Relaxed structures from a DFT study of Ta(CH3OH)(NH) adsorbed on N-terminated ε-TaN(10-11)

They can include metastable forms and reference structures, such as a clean host or a free molecule. Learned potentials proposed many of the starting structures, and made any amorphous part.

A slab (CH5N49OTa49), relaxed in rev-vdW-DF2 with the first 56 atoms held:
105
Lattice="10.7408 0 0 0 10.4199 0 0 0 27.5" pbc="T T F"
N 3.712 1.023 6
N 9.083 3.628 6
N 3.712 6.233 6
N 9.083 8.838 6
Ta 5.541 0 6.553
Ta 0.17 2.605 6.553
Ta 5.541 5.21 6.553
Ta 0.17 7.815 6.553
Ta 2.224 0 6.961
N 7.594 0.559 6.961
Ta 7.594 2.605 6.961
N 2.224 3.164 6.961
Ta 2.224 5.21 6.961
N 7.594 5.769 6.961
Ta 7.594 7.815 6.961
N 2.224 8.374 6.961
Ta 9.648 0 7.369
Ta 4.277 2.605 7.369
Ta 9.648 5.21 7.369
Ta 4.277 7.815 7.369
N 0.735 1.023 7.922
N 6.106 3.628 7.922
N 0.735 6.233 7.922
N 6.106 8.838 7.922
N 5.292 1.023 8.447
N 10.662 3.628 8.447
N 5.292 6.233 8.447
N 10.662 8.838 8.447
Ta 7.12 0 9
Ta 1.75 2.605 9
Ta 7.12 5.21 9
Ta 1.75 7.815 9
Ta 3.803 0 9.408
N 9.174 0.559 9.408
Ta 9.174 2.605 9.408
N 3.803 3.164 9.408
Ta 3.803 5.21 9.408
N 9.174 5.769 9.408
Ta 9.174 7.815 9.408
N 3.803 8.374 9.408
Ta 0.486 0 9.816
Ta 5.857 2.605 9.816
Ta 0.486 5.21 9.816
Ta 5.857 7.815 9.816
N 2.315 1.023 10.369
N 7.685 3.628 10.369
N 2.315 6.233 10.369
N 7.685 8.838 10.369
N 6.872 1.023 10.894
N 1.501 3.628 10.894
N 6.872 6.233 10.894
N 1.501 8.838 10.894
Ta 8.7 0 11.447
Ta 3.33 2.605 11.447
Ta 8.7 5.21 11.447
Ta 3.33 7.815 11.447
N 5.392 8.38 11.821
Ta 5.385 0 11.859
N 0.013 0.547 11.859
Ta 0.024 2.585 11.852
N 5.382 3.155 11.864
Ta 5.399 5.195 11.874
N 0.005 5.759 11.851
Ta 0.014 7.803 11.852
Ta 2.063 0.007 12.265
Ta 7.437 2.602 12.274
Ta 2.062 5.2 12.272
Ta 7.449 7.793 12.265
N 3.896 1.03 12.807
N 9.278 3.621 12.791
N 3.884 6.228 12.782
N 9.273 8.844 12.783
N 8.411 0.995 13.338
N 3.025 8.822 13.324
N 3.058 3.624 13.368
N 8.424 6.18 13.396
Ta 4.898 7.856 13.834
Ta 10.362 5.2 13.924
Ta 10.346 10.411 13.937
Ta 4.97 2.627 13.956
N 6.979 8.373 14.232
Ta 6.864 0.003 14.303
N 1.629 0.579 14.32
Ta 1.504 2.596 14.274
N 7.009 3.178 14.34
Ta 6.861 5.177 14.296
N 1.644 5.777 14.347
Ta 1.493 7.791 14.269
Ta 3.72 0.018 14.596
Ta 9.101 2.619 14.59
Ta 3.749 5.304 14.603
Ta 9.096 7.8 14.721
N 5.359 0.997 15.23
N 0.011 3.575 15.164
N 0.029 8.779 15.165
N 5.432 6.332 15.328
Ta 6.352 8.032 16.133
N 8.17 7.303 16.494
H 5.603 10.386 16.815
H 8.603 6.913 17.336
O 5.835 9.663 17.5
H 7.7 0.156 17.825
C 6.839 10.209 18.405
H 6.381 0.601 18.984
H 7.15 9.4 19.076

A slab (CH5N49OTa49), relaxed in rev-vdW-DF2 with the first 56 atoms held:
105
Lattice="10.7408 0 0 0 10.4199 0 0 0 27.5" pbc="T T F"
N 3.712 1.023 6
N 9.083 3.628 6
N 3.712 6.233 6
N 9.083 8.838 6
Ta 5.541 0 6.553
Ta 0.17 2.605 6.553
Ta 5.541 5.21 6.553
Ta 0.17 7.815 6.553
Ta 2.224 0 6.961
N 7.594 0.559 6.961
Ta 7.594 2.605 6.961
N 2.224 3.164 6.961
Ta 2.224 5.21 6.961
N 7.594 5.769 6.961
Ta 7.594 7.815 6.961
N 2.224 8.374 6.961
Ta 9.648 0 7.369
Ta 4.277 2.605 7.369
Ta 9.648 5.21 7.369
Ta 4.277 7.815 7.369
N 0.735 1.023 7.922
N 6.106 3.628 7.922
N 0.735 6.233 7.922
N 6.106 8.838 7.922
N 5.292 1.023 8.447
N 10.662 3.628 8.447
N 5.292 6.233 8.447
N 10.662 8.838 8.447
Ta 7.12 0 9
Ta 1.75 2.605 9
Ta 7.12 5.21 9
Ta 1.75 7.815 9
Ta 3.803 0 9.408
N 9.174 0.559 9.408
Ta 9.174 2.605 9.408
N 3.803 3.164 9.408
Ta 3.803 5.21 9.408
N 9.174 5.769 9.408
Ta 9.174 7.815 9.408
N 3.803 8.374 9.408
Ta 0.486 0 9.816
Ta 5.857 2.605 9.816
Ta 0.486 5.21 9.816
Ta 5.857 7.815 9.816
N 2.315 1.023 10.369
N 7.685 3.628 10.369
N 2.315 6.233 10.369
N 7.685 8.838 10.369
N 6.872 1.023 10.894
N 1.501 3.628 10.894
N 6.872 6.233 10.894
N 1.501 8.838 10.894
Ta 8.7 0 11.447
Ta 3.33 2.605 11.447
Ta 8.7 5.21 11.447
Ta 3.33 7.815 11.447
N 0.019 0.575 11.802
Ta 5.387 5.201 11.846
Ta 0.009 2.608 11.861
N 5.386 3.16 11.861
N 0.012 5.761 11.871
Ta 0.026 7.799 11.86
N 5.382 8.374 11.854
Ta 5.389 10.417 11.852
Ta 7.441 2.612 12.274
Ta 2.063 5.209 12.267
Ta 7.439 7.809 12.265
Ta 2.081 10.41 12.26
N 3.914 1.025 12.797
N 9.255 3.633 12.822
N 3.899 6.229 12.789
N 9.283 8.831 12.811
N 8.426 0.983 13.319
N 3.043 3.61 13.332
N 3.042 8.797 13.342
N 8.413 6.211 13.37
Ta 10.386 0.011 13.843
Ta 4.979 2.613 13.947
Ta 4.962 7.836 13.923
Ta 10.333 5.191 13.953
N 1.653 0.589 14.306
Ta 1.502 2.599 14.261
N 6.979 3.221 14.292
Ta 6.851 5.216 14.262
N 1.614 5.806 14.323
Ta 1.49 7.824 14.305
N 6.972 8.408 14.286
Ta 6.934 10.418 14.409
Ta 3.747 0.014 14.607
Ta 3.714 5.249 14.597
Ta 9.057 2.497 14.677
Ta 9.01 7.921 14.658
N 5.345 0.983 15.201
N 10.73 3.524 15.166
N 5.358 6.193 15.161
N 0.028 8.877 15.284
N 8.108 1.128 16.072
Ta 9.531 10.161 16.381
H 7.42 1.456 16.765
H 1.354 9.694 16.816
H 1.666 1.569 17.441
O 0.696 10.122 17.443
C 1.291 0.82 18.154
H 2.103 0.448 18.791
H 0.5 1.261 18.773

A slab (CH5N49OTa49), relaxed in rev-vdW-DF2 with the first 56 atoms held:
105
Lattice="10.7408 0 0 0 10.4199 0 0 0 27.5" pbc="T T F"
N 3.712 1.023 6
N 9.083 3.628 6
N 3.712 6.233 6
N 9.083 8.838 6
Ta 5.541 0 6.553
Ta 0.17 2.605 6.553
Ta 5.541 5.21 6.553
Ta 0.17 7.815 6.553
Ta 2.224 0 6.961
N 7.594 0.559 6.961
Ta 7.594 2.605 6.961
N 2.224 3.164 6.961
Ta 2.224 5.21 6.961
N 7.594 5.769 6.961
Ta 7.594 7.815 6.961
N 2.224 8.374 6.961
Ta 9.648 0 7.369
Ta 4.277 2.605 7.369
Ta 9.648 5.21 7.369
Ta 4.277 7.815 7.369
N 0.735 1.023 7.922
N 6.106 3.628 7.922
N 0.735 6.233 7.922
N 6.106 8.838 7.922
N 5.292 1.023 8.447
N 10.662 3.628 8.447
N 5.292 6.233 8.447
N 10.662 8.838 8.447
Ta 7.12 0 9
Ta 1.75 2.605 9
Ta 7.12 5.21 9
Ta 1.75 7.815 9
Ta 3.803 0 9.408
N 9.174 0.559 9.408
Ta 9.174 2.605 9.408
N 3.803 3.164 9.408
Ta 3.803 5.21 9.408
N 9.174 5.769 9.408
Ta 9.174 7.815 9.408
N 3.803 8.374 9.408
Ta 0.486 0 9.816
Ta 5.857 2.605 9.816
Ta 0.486 5.21 9.816
Ta 5.857 7.815 9.816
N 2.315 1.023 10.369
N 7.685 3.628 10.369
N 2.315 6.233 10.369
N 7.685 8.838 10.369
N 6.872 1.023 10.894
N 1.501 3.628 10.894
N 6.872 6.233 10.894
N 1.501 8.838 10.894
Ta 8.7 0 11.447
Ta 3.33 2.605 11.447
Ta 8.7 5.21 11.447
Ta 3.33 7.815 11.447
N 5.39 3.18 11.803
Ta 0.017 7.806 11.846
N 0.012 0.559 11.854
Ta 0.019 2.602 11.852
Ta 5.38 5.213 11.861
N 0.016 5.765 11.861
N 5.382 8.366 11.871
Ta 5.396 10.404 11.86
Ta 7.452 2.595 12.26
Ta 2.071 5.217 12.274
Ta 7.433 7.814 12.267
Ta 2.069 10.414 12.264
N 3.913 1.016 12.811
N 9.285 3.63 12.797
N 3.885 6.238 12.822
N 9.269 8.834 12.789
N 8.412 0.982 13.341
N 3.056 3.588 13.32
N 8.414 6.215 13.332
N 3.042 8.816 13.37
Ta 5.016 2.616 13.843
Ta 10.332 0.021 13.923
Ta 10.35 5.217 13.947
Ta 4.963 7.795 13.953
Ta 6.861 0.009 14.305
N 1.602 0.593 14.286
N 7.024 3.194 14.306
Ta 6.873 5.204 14.261
N 1.609 5.826 14.292
Ta 1.481 7.821 14.262
N 6.984 8.411 14.323
Ta 1.564 2.603 14.41
Ta 9.117 2.619 14.607
Ta 9.085 7.854 14.596
Ta 3.64 0.105 14.657
Ta 3.687 5.102 14.677
N 10.715 3.588 15.201
N 5.36 6.129 15.166
N 10.728 8.797 15.161
N 5.398 1.06 15.284
N 2.739 3.734 16.073
Ta 4.161 2.345 16.381
H 6.718 1.867 16.815
H 2.051 4.062 16.766
O 6.067 2.3 17.445
H 7.018 4.178 17.424
C 6.672 3.421 18.144
H 7.507 3.053 18.753
H 5.897 3.849 18.79

A slab (CH5N49OTa49), relaxed in rev-vdW-DF2 with the first 56 atoms held:
105
Lattice="10.7408 0 0 0 10.4199 0 0 0 27.5" pbc="T T F"
N 3.712 1.023 6
N 9.083 3.628 6
N 3.712 6.233 6
N 9.083 8.838 6
Ta 5.541 0 6.553
Ta 0.17 2.605 6.553
Ta 5.541 5.21 6.553
Ta 0.17 7.815 6.553
Ta 2.224 0 6.961
N 7.594 0.559 6.961
Ta 7.594 2.605 6.961
N 2.224 3.164 6.961
Ta 2.224 5.21 6.961
N 7.594 5.769 6.961
Ta 7.594 7.815 6.961
N 2.224 8.374 6.961
Ta 9.648 0 7.369
Ta 4.277 2.605 7.369
Ta 9.648 5.21 7.369
Ta 4.277 7.815 7.369
N 0.735 1.023 7.922
N 6.106 3.628 7.922
N 0.735 6.233 7.922
N 6.106 8.838 7.922
N 5.292 1.023 8.447
N 10.662 3.628 8.447
N 5.292 6.233 8.447
N 10.662 8.838 8.447
Ta 7.12 0 9
Ta 1.75 2.605 9
Ta 7.12 5.21 9
Ta 1.75 7.815 9
Ta 3.803 0 9.408
N 9.174 0.559 9.408
Ta 9.174 2.605 9.408
N 3.803 3.164 9.408
Ta 3.803 5.21 9.408
N 9.174 5.769 9.408
Ta 9.174 7.815 9.408
N 3.803 8.374 9.408
Ta 0.486 0 9.816
Ta 5.857 2.605 9.816
Ta 0.486 5.21 9.816
Ta 5.857 7.815 9.816
N 2.315 1.023 10.369
N 7.685 3.628 10.369
N 2.315 6.233 10.369
N 7.685 8.838 10.369
N 6.872 1.023 10.894
N 1.501 3.628 10.894
N 6.872 6.233 10.894
N 1.501 8.838 10.894
Ta 8.7 0 11.447
Ta 3.33 2.605 11.447
Ta 8.7 5.21 11.447
Ta 3.33 7.815 11.447
N 0.019 0.575 11.802
Ta 5.387 5.201 11.846
Ta 0.009 2.608 11.861
N 5.386 3.16 11.861
N 0.012 5.761 11.871
Ta 0.026 7.799 11.86
N 5.382 8.374 11.854
Ta 5.389 10.417 11.852
Ta 7.441 2.612 12.274
Ta 2.063 5.209 12.267
Ta 7.439 7.809 12.264
Ta 2.081 10.41 12.26
N 3.915 1.025 12.797
N 9.255 3.633 12.822
N 3.899 6.229 12.789
N 9.283 8.831 12.811
N 8.426 0.983 13.319
N 3.043 3.61 13.332
N 3.042 8.797 13.341
N 8.413 6.211 13.37
Ta 10.386 0.011 13.843
Ta 4.979 2.612 13.947
Ta 4.962 7.836 13.923
Ta 10.333 5.19 13.953
N 1.653 0.589 14.306
Ta 1.503 2.599 14.261
N 6.979 3.221 14.292
Ta 6.852 5.216 14.262
N 1.614 5.806 14.323
Ta 1.49 7.823 14.305
N 6.972 8.408 14.286
Ta 6.934 10.418 14.41
Ta 3.747 0.014 14.607
Ta 3.714 5.249 14.596
Ta 9.057 2.497 14.677
Ta 9.01 7.92 14.657
N 5.345 0.983 15.201
N 10.731 3.524 15.166
N 5.358 6.192 15.161
N 0.028 8.875 15.283
N 8.109 1.129 16.073
Ta 9.531 10.16 16.381
H 7.421 1.457 16.765
H 1.345 9.672 16.817
H 1.676 1.552 17.428
O 0.696 10.11 17.447
C 1.307 0.805 18.147
H 2.128 0.429 18.772
H 0.529 1.251 18.778

A slab (CH5N49OTa49), relaxed in rev-vdW-DF2 with the first 56 atoms held:
105
Lattice="10.7408 0 0 0 10.4199 0 0 0 27.5" pbc="T T F"
N 3.712 1.023 6
N 9.083 3.628 6
N 3.712 6.233 6
N 9.083 8.838 6
Ta 5.541 0 6.553
Ta 0.17 2.605 6.553
Ta 5.541 5.21 6.553
Ta 0.17 7.815 6.553
Ta 2.224 0 6.961
N 7.594 0.559 6.961
Ta 7.594 2.605 6.961
N 2.224 3.164 6.961
Ta 2.224 5.21 6.961
N 7.594 5.769 6.961
Ta 7.594 7.815 6.961
N 2.224 8.374 6.961
Ta 9.648 0 7.369
Ta 4.277 2.605 7.369
Ta 9.648 5.21 7.369
Ta 4.277 7.815 7.369
N 0.735 1.023 7.922
N 6.106 3.628 7.922
N 0.735 6.233 7.922
N 6.106 8.838 7.922
N 5.292 1.023 8.447
N 10.662 3.628 8.447
N 5.292 6.233 8.447
N 10.662 8.838 8.447
Ta 7.12 0 9
Ta 1.75 2.605 9
Ta 7.12 5.21 9
Ta 1.75 7.815 9
Ta 3.803 0 9.408
N 9.174 0.559 9.408
Ta 9.174 2.605 9.408
N 3.803 3.164 9.408
Ta 3.803 5.21 9.408
N 9.174 5.769 9.408
Ta 9.174 7.815 9.408
N 3.803 8.374 9.408
Ta 0.486 0 9.816
Ta 5.857 2.605 9.816
Ta 0.486 5.21 9.816
Ta 5.857 7.815 9.816
N 2.315 1.023 10.369
N 7.685 3.628 10.369
N 2.315 6.233 10.369
N 7.685 8.838 10.369
N 6.872 1.023 10.894
N 1.501 3.628 10.894
N 6.872 6.233 10.894
N 1.501 8.838 10.894
Ta 8.7 0 11.447
Ta 3.33 2.605 11.447
Ta 8.7 5.21 11.447
Ta 3.33 7.815 11.447
N 0.023 0.566 11.821
N 5.376 8.364 11.85
Ta 0.015 2.606 11.86
N 5.383 3.152 11.858
Ta 5.394 5.19 11.852
N 0.012 5.761 11.866
Ta 0.03 7.8 11.876
Ta 5.384 10.408 11.851
Ta 7.433 2.611 12.263
Ta 2.066 5.206 12.275
Ta 7.434 7.805 12.272
Ta 2.077 10.399 12.267
N 3.901 1.028 12.784
N 9.265 3.638 12.806
N 3.907 6.225 12.79
N 9.255 8.831 12.783
N 8.396 1.006 13.318
N 3.04 3.599 13.342
N 8.43 6.229 13.368
N 3.057 8.786 13.388
Ta 10.272 0.038 13.832
Ta 4.977 2.596 13.936
Ta 4.994 7.805 13.922
Ta 10.34 5.231 13.959
N 1.607 0.564 14.24
Ta 1.489 2.607 14.304
N 6.999 3.184 14.319
Ta 6.875 5.201 14.273
N 1.638 5.782 14.342
Ta 1.501 7.782 14.307
N 7.014 8.382 14.347
Ta 6.868 10.396 14.271
Ta 9.088 2.618 14.587
Ta 3.733 5.227 14.59
Ta 9.115 7.907 14.604
Ta 3.733 10.399 14.715
N 5.402 0.963 15.166
N 10.722 3.596 15.236
N 5.383 6.181 15.163
N 0.058 8.93 15.324
Ta 0.967 0.2 16.138
N 2.774 9.824 16.441
H 0.226 2.603 16.784
H 3.184 9.41 17.282
O 0.331 1.818 17.435
H 9.024 1.671 17.886
C 9.989 1.79 18.404
H 10.01 2.723 18.981
H 10.159 0.936 19.071
